Relaxed structures: R-3m RbLuSe2(0001) on Pm-3m BaSnO3(100)

6 cells of RbLuSe2(0001) on 5 of BaSnO3(100), with [11-20] along [010]; the film is strained by +0.3% and −3.5% in the plane and +1.1% along its normal. The learned potential PET-MAD placed the film on the substrate, for up to three pairs of terminations. DFT then relaxed up to 6 Å on each side of the interface, with the rest of the substrate held and the rest of the film rigid, and the same atoms of each slab alone.

The interface (25 Ba, 18 Lu, 75 O, 18 Rb, 36 Se and 25 Sn atoms), relaxed in r2SCAN+rVV10:
197
Lattice="4.1233 0 0 0 20.6164 0 0 0 57.6" pbc="T T F"
O 2.059 2.06 6.634
O 2.059 6.183 6.634
O 2.059 10.307 6.634
O 2.059 14.43 6.634
O 2.059 18.553 6.634
Ba 0.001 -0.001 6.758
Ba 0.001 4.122 6.758
Ba 0.001 8.245 6.758
Ba 0.001 12.369 6.758
Ba 0.001 16.492 6.758
O 2.062 -0.002 8.694
O 0 2.06 8.694
Sn 2.061 2.059 8.673
O 2.062 4.122 8.694
O 0 6.183 8.694
Sn 2.061 6.183 8.673
O 2.062 8.245 8.694
O 0 10.307 8.694
Sn 2.061 10.306 8.673
O 2.062 12.368 8.694
O 0 14.43 8.694
Sn 2.061 14.429 8.673
O 2.062 16.491 8.694
O 0 18.553 8.694
Sn 2.061 18.552 8.673
O 2.061 2.062 10.743
O 2.061 6.185 10.743
O 2.061 10.309 10.743
O 2.061 14.432 10.743
O 2.061 18.555 10.743
Ba 4.121 4.12 10.772
Ba 4.121 8.244 10.772
Ba 4.121 12.367 10.772
Ba 4.121 16.49 10.772
Ba 4.121 20.614 10.772
O 2.062 0 12.807
O 0 2.062 12.807
Sn 2.062 2.062 12.807
O 2.062 4.123 12.807
O 0 6.185 12.807
Sn 2.062 6.185 12.807
O 2.062 8.246 12.807
O 0 10.308 12.807
Sn 2.062 10.308 12.807
O 2.062 12.37 12.807
O 0 14.431 12.807
Sn 2.062 14.431 12.807
O 2.062 16.493 12.807
O 0 18.555 12.807
Sn 2.062 18.555 12.807
Ba 0 0 14.868
O 2.062 2.062 14.868
Ba 0 4.123 14.868
O 2.062 6.185 14.868
Ba 0 8.246 14.868
O 2.062 10.308 14.868
Ba 0 12.37 14.868
O 2.062 14.431 14.868
Ba 0 16.493 14.868
O 2.062 18.555 14.868
O 2.062 0 16.93
O 0 2.062 16.93
Sn 2.062 2.062 16.93
O 2.062 4.123 16.93
O 0 6.185 16.93
Sn 2.062 6.185 16.93
O 2.062 8.246 16.93
O 0 10.308 16.93
Sn 2.062 10.308 16.93
O 2.062 12.37 16.93
O 0 14.431 16.93
Sn 2.062 14.431 16.93
O 2.062 16.493 16.93
O 0 18.555 16.93
Sn 2.062 18.555 16.93
Ba 0 0 18.992
O 2.062 2.062 18.992
Ba 0 4.123 18.992
O 2.062 6.185 18.992
Ba 0 8.246 18.992
O 2.062 10.308 18.992
Ba 0 12.37 18.992
O 2.062 14.431 18.992
Ba 0 16.493 18.992
O 2.062 18.555 18.992
Sn 2.062 6.186 21.049
Sn 2.062 10.313 21.047
O 2.062 12.369 21.034
Sn 2.062 14.426 21.038
Sn 2.062 18.557 21.042
O 2.062 0.005 21.068
O 0 2.062 21.084
Sn 2.062 2.063 21.056
O 2.062 4.12 21.075
O 0 6.183 21.063
O 2.062 8.252 21.077
O 0 10.306 21.063
O 0 14.434 21.053
O 2.062 16.49 21.069
O 0 18.558 21.056
O 2.062 2.055 23.143
O 2.062 6.151 23.108
Ba 0 8.265 23.147
O 2.062 10.381 23.115
Ba 0 12.369 23.141
O 2.062 14.366 23.096
Ba 0 16.483 23.124
O 2.062 18.594 23.096
Ba 0 4.138 23.169
Ba 0 20.602 23.158
Sn 2.062 6.245 25.137
O 2.062 8.281 25.07
Sn 2.062 10.309 25.146
Sn 2.062 14.451 25.115
O 2.062 16.468 25.053
Sn 2.062 18.494 25.12
Sn 2.062 2.051 25.172
O 0 6.175 25.203
O 0 10.379 25.208
O 0 14.394 25.176
O 0 18.55 25.172
O 0 2.049 25.335
O 2.062 4.156 25.324
O 2.062 20.566 25.328
O 2.062 12.386 25.357
Rb 0.001 4.238 27.429
Rb 0.001 20.352 27.446
Rb 0.001 12.522 27.461
Se 0.001 8.7 29.829
Se 0.001 15.453 29.766
Se 2.063 18.975 29.767
Se 0.001 1.861 29.888
Se 2.063 5.239 29.887
Se 2.063 12.009 29.935
Lu 2.063 7.586 31.317
Lu 2.063 14.413 31.323
Lu 0.001 17.801 31.251
Lu 2.063 0.663 31.353
Lu 0.001 4.144 31.443
Lu 0.001 10.934 31.446
Se 0.001 6.466 32.948
Se 0.001 13.3 32.945
Se 2.063 16.728 32.882
Se 0.001 20.118 32.895
Se 2.063 2.972 32.97
Se 2.063 9.836 33.004
Rb 0.001 1.887 35.371
Rb 2.063 5.323 35.371
Rb 0.001 8.759 35.371
Rb 2.063 12.195 35.371
Rb 0.001 15.632 35.371
Rb 2.063 19.068 35.371
Se 2.061 0.731 37.809
Se 0 4.167 37.809
Se 2.061 7.603 37.809
Se 0 11.039 37.809
Se 2.061 14.475 37.809
Se 0 17.911 37.809
Lu 2.063 3.033 39.361
Lu 0.001 6.469 39.361
Lu 2.063 9.905 39.361
Lu 0.001 13.341 39.361
Lu 2.063 16.777 39.361
Lu 0.001 20.213 39.361
Se 0.002 1.897 40.912
Se 2.063 5.333 40.912
Se 0.002 8.769 40.912
Se 2.063 12.205 40.912
Se 0.002 15.641 40.912
Se 2.063 19.078 40.912
Rb 2.063 0.742 43.348
Rb 0.001 4.178 43.348
Rb 2.063 7.614 43.348
Rb 0.001 11.05 43.348
Rb 2.063 14.486 43.348
Rb 0.001 17.922 43.348
Se 2.06 3.075 45.728
Se 4.122 6.511 45.741
Se 2.06 9.947 45.728
Se 4.122 13.383 45.741
Se 2.06 16.819 45.728
Se 4.122 20.255 45.741
Lu 4.12 1.965 47.296
Lu 2.058 5.367 47.317
Lu 4.12 8.837 47.296
Lu 2.058 12.24 47.317
Lu 4.12 15.71 47.296
Lu 2.058 19.112 47.317
Se 2.06 0.853 48.862
Se 0.001 4.233 48.875
Se 2.06 7.725 48.862
Se 0.001 11.105 48.875
Se 2.06 14.597 48.862
Se 0.001 17.977 48.875
Rb 0 6.58 51.013
Rb 0 13.452 51.013
Rb 0 20.324 51.013

The strained slab of R-3m RbLuSe2(0001) alone (18 Lu, 18 Rb and 36 Se atoms), relaxed in r2SCAN+rVV10:
72
Lattice="4.1233 0 0 0 20.6164 0 0 0 38.4" pbc="T T F"
Rb 0.002 6.329 7.602
Rb 0.002 13.2 7.602
Rb 0.003 20.073 7.601
Se 0.003 1.834 9.671
Se 2.064 5.205 9.704
Se 0.003 8.706 9.672
Se 2.064 12.078 9.705
Se 0.003 15.578 9.671
Se 2.064 18.95 9.704
Lu 2.064 0.698 11.217
Lu 2.064 7.57 11.217
Lu 2.064 14.443 11.217
Lu 0.003 4.093 11.255
Lu 0.003 10.966 11.256
Lu 0.003 17.838 11.255
Se 2.064 2.988 12.793
Se 0.003 6.428 12.772
Se 2.064 9.86 12.793
Se 0.003 13.3 12.772
Se 2.064 16.732 12.793
Se 0.003 20.172 12.771
Rb 0.003 1.893 15.215
Rb 2.065 5.329 15.215
Rb 0.003 8.765 15.215
Rb 2.065 12.201 15.215
Rb 0.003 15.637 15.215
Rb 2.065 19.073 15.215
Se 2.064 0.736 17.652
Se 0.002 4.172 17.652
Se 2.064 7.608 17.652
Se 0.002 11.044 17.652
Se 2.064 14.48 17.652
Se 0.002 17.916 17.652
Lu 2.065 3.038 19.205
Lu 0.003 6.474 19.205
Lu 2.065 9.91 19.205
Lu 0.003 13.346 19.205
Lu 2.065 16.782 19.205
Lu 0.003 20.218 19.205
Se 0.004 1.902 20.755
Se 2.066 5.338 20.755
Se 0.004 8.774 20.755
Se 2.066 12.211 20.755
Se 0.004 15.647 20.755
Se 2.066 19.083 20.755
Rb 2.065 0.747 23.191
Rb 0.003 4.183 23.191
Rb 2.065 7.619 23.191
Rb 0.003 11.055 23.191
Rb 2.065 14.491 23.191
Rb 0.003 17.927 23.191
Se 2.062 3.08 25.571
Se 0.001 6.516 25.585
Se 2.062 9.952 25.571
Se 0.001 13.388 25.585
Se 2.062 16.824 25.571
Se 0.001 20.26 25.585
Lu 4.122 1.97 27.14
Lu 4.122 8.843 27.14
Lu 4.122 15.715 27.14
Lu 2.061 5.373 27.161
Lu 2.061 12.245 27.161
Lu 2.061 19.117 27.161
Se 2.062 0.858 28.706
Se 0.004 4.238 28.719
Se 2.062 7.73 28.706
Se 0.004 11.11 28.719
Se 2.062 14.602 28.706
Se 0.004 17.983 28.719
Rb 0.003 6.585 30.856
Rb 0.003 13.457 30.856
Rb 0.003 20.329 30.856

The interface (25 Ba, 18 Lu, 75 O, 18 Rb, 36 Se and 25 Sn atoms), relaxed in r2SCAN+rVV10:
197
Lattice="4.1233 0 0 0 20.6164 0 0 0 60.48" pbc="T T F"
O 2.064 -0.002 7.93
Sn 2.06 2.06 7.949
O 4.122 2.059 7.931
O 2.064 4.122 7.93
Sn 2.06 6.184 7.949
O 4.122 6.182 7.931
O 2.064 8.245 7.93
Sn 2.06 10.307 7.949
O 4.122 10.306 7.931
O 2.064 12.368 7.93
Sn 2.06 14.43 7.949
O 4.122 14.429 7.931
O 2.064 16.491 7.93
Sn 2.06 18.553 7.949
O 4.122 18.552 7.931
Ba 4.122 4.12 9.922
Ba 4.122 8.243 9.922
Ba 4.122 12.366 9.922
Ba 4.122 16.49 9.922
Ba 4.122 20.613 9.922
O 2.062 2.061 9.975
O 2.062 6.184 9.975
O 2.062 10.307 9.975
O 2.062 14.43 9.975
O 2.062 18.554 9.975
O 2.064 -0.002 12.032
O 0.001 2.061 12.031
Sn 2.062 2.06 12.037
O 2.064 4.122 12.032
O 0.001 6.184 12.031
Sn 2.062 6.183 12.037
O 2.064 8.245 12.032
O 0.001 10.308 12.031
Sn 2.062 10.306 12.037
O 2.064 12.368 12.032
O 0.001 14.431 12.031
Sn 2.062 14.43 12.037
O 2.064 16.491 12.032
O 0.001 18.554 12.031
Sn 2.062 18.553 12.037
Ba 0 0 14.092
O 2.062 2.062 14.092
Ba 0 4.123 14.092
O 2.062 6.185 14.092
Ba 0 8.246 14.092
O 2.062 10.308 14.092
Ba 0 12.37 14.092
O 2.062 14.431 14.092
Ba 0 16.493 14.092
O 2.062 18.555 14.092
O 2.062 0 16.153
O 0 2.062 16.153
Sn 2.062 2.062 16.153
O 2.062 4.123 16.153
O 0 6.185 16.153
Sn 2.062 6.185 16.153
O 2.062 8.246 16.153
O 0 10.308 16.153
Sn 2.062 10.308 16.153
O 2.062 12.37 16.153
O 0 14.431 16.153
Sn 2.062 14.431 16.153
O 2.062 16.493 16.153
O 0 18.555 16.153
Sn 2.062 18.555 16.153
Ba 0 0 18.215
O 2.062 2.062 18.215
Ba 0 4.123 18.215
O 2.062 6.185 18.215
Ba 0 8.246 18.215
O 2.062 10.308 18.215
Ba 0 12.37 18.215
O 2.062 14.431 18.215
Ba 0 16.493 18.215
O 2.062 18.555 18.215
O 2.062 0 20.277
O 0 2.062 20.277
Sn 2.062 2.062 20.277
O 2.062 4.123 20.277
O 0 6.185 20.277
Sn 2.062 6.185 20.277
O 2.062 8.246 20.277
O 0 10.308 20.277
Sn 2.062 10.308 20.277
O 2.062 12.37 20.277
O 0 14.431 20.277
Sn 2.062 14.431 20.277
O 2.062 16.493 20.277
O 0 18.555 20.277
Sn 2.062 18.555 20.277
O 2.063 2.071 22.331
Ba 0.001 4.14 22.307
Ba 0.001 8.232 22.308
O 2.063 10.291 22.331
Ba 0.001 12.38 22.292
Ba 0.001 16.496 22.32
Ba 0.001 20.603 22.298
O 2.063 6.189 22.354
O 2.063 14.463 22.351
O 2.063 18.529 22.356
O 2.065 12.371 24.336
O 0.003 2.067 24.368
Sn 2.064 2.066 24.382
O 2.064 4.127 24.41
O 0.002 6.186 24.431
Sn 2.064 6.186 24.447
O 2.065 8.246 24.428
O 0.003 10.301 24.369
Sn 2.065 10.304 24.384
O 0.003 14.438 24.417
Sn 2.064 14.432 24.433
O 0.002 18.548 24.428
Sn 2.064 18.553 24.445
O 2.064 20.614 24.36
O 2.064 16.492 24.489
Ba 0.007 12.317 26.247
Ba 0.005 0.064 26.271
Ba 0.006 4.056 26.338
O 2.064 2.039 26.412
Ba 0.006 8.311 26.355
O 2.064 10.356 26.416
Ba 0.004 16.478 26.404
O 2.062 6.18 26.496
O 2.064 14.351 26.483
O 2.064 18.618 26.497
Rb 2.12 6.027 29.293
Rb 2.111 13.041 29.252
Rb 2.117 19.583 29.29
Se 2.127 1.491 31.367
Se 0.064 4.882 31.407
Se 2.127 8.4 31.375
Se 0.06 11.804 31.371
Se 2.127 15.312 31.4
Se 0.062 18.621 31.462
Lu 0.066 0.391 32.924
Lu 2.127 3.77 32.946
Lu 0.065 7.259 32.921
Lu 2.125 10.674 32.924
Lu 0.065 14.139 32.925
Lu 2.126 17.541 33.016
Se 0.065 2.677 34.505
Se 2.127 6.114 34.479
Se 0.064 9.567 34.481
Se 2.127 12.996 34.474
Se 0.065 16.411 34.537
Se 2.127 19.878 34.507
Rb 2.127 1.591 36.929
Rb 0.066 5.027 36.929
Rb 2.127 8.463 36.929
Rb 0.066 11.899 36.929
Rb 2.127 15.335 36.929
Rb 0.066 18.771 36.929
Se 0.064 0.434 39.366
Se 2.126 3.87 39.366
Se 0.064 7.306 39.366
Se 2.126 10.743 39.366
Se 0.064 14.179 39.366
Se 2.126 17.615 39.366
Lu 0.066 2.736 40.919
Lu 2.127 6.173 40.919
Lu 0.066 9.609 40.919
Lu 2.127 13.045 40.919
Lu 0.066 16.481 40.919
Lu 2.127 19.917 40.919
Se 2.128 1.601 42.47
Se 0.066 5.037 42.47
Se 2.128 8.473 42.47
Se 0.066 11.909 42.47
Se 2.128 15.345 42.47
Se 0.066 18.781 42.47
Rb 0.066 0.446 44.906
Rb 2.127 3.882 44.906
Rb 0.066 7.318 44.906
Rb 2.127 10.754 44.906
Rb 0.066 14.19 44.906
Rb 2.127 17.626 44.906
Se 0.063 2.779 47.285
Se 2.125 6.214 47.299
Se 0.063 9.651 47.285
Se 2.125 13.086 47.299
Se 0.063 16.523 47.285
Se 2.125 19.959 47.299
Lu 2.123 1.669 48.854
Lu 0.061 5.071 48.875
Lu 2.123 8.541 48.854
Lu 0.061 11.943 48.875
Lu 2.123 15.413 48.854
Lu 0.061 18.815 48.875
Se 0.063 0.556 50.42
Se 2.127 3.937 50.433
Se 0.063 7.429 50.42
Se 2.127 10.809 50.433
Se 0.063 14.301 50.42
Se 2.127 17.681 50.433
Rb 2.126 6.284 52.571
Rb 2.126 13.156 52.571
Rb 2.126 20.028 52.571
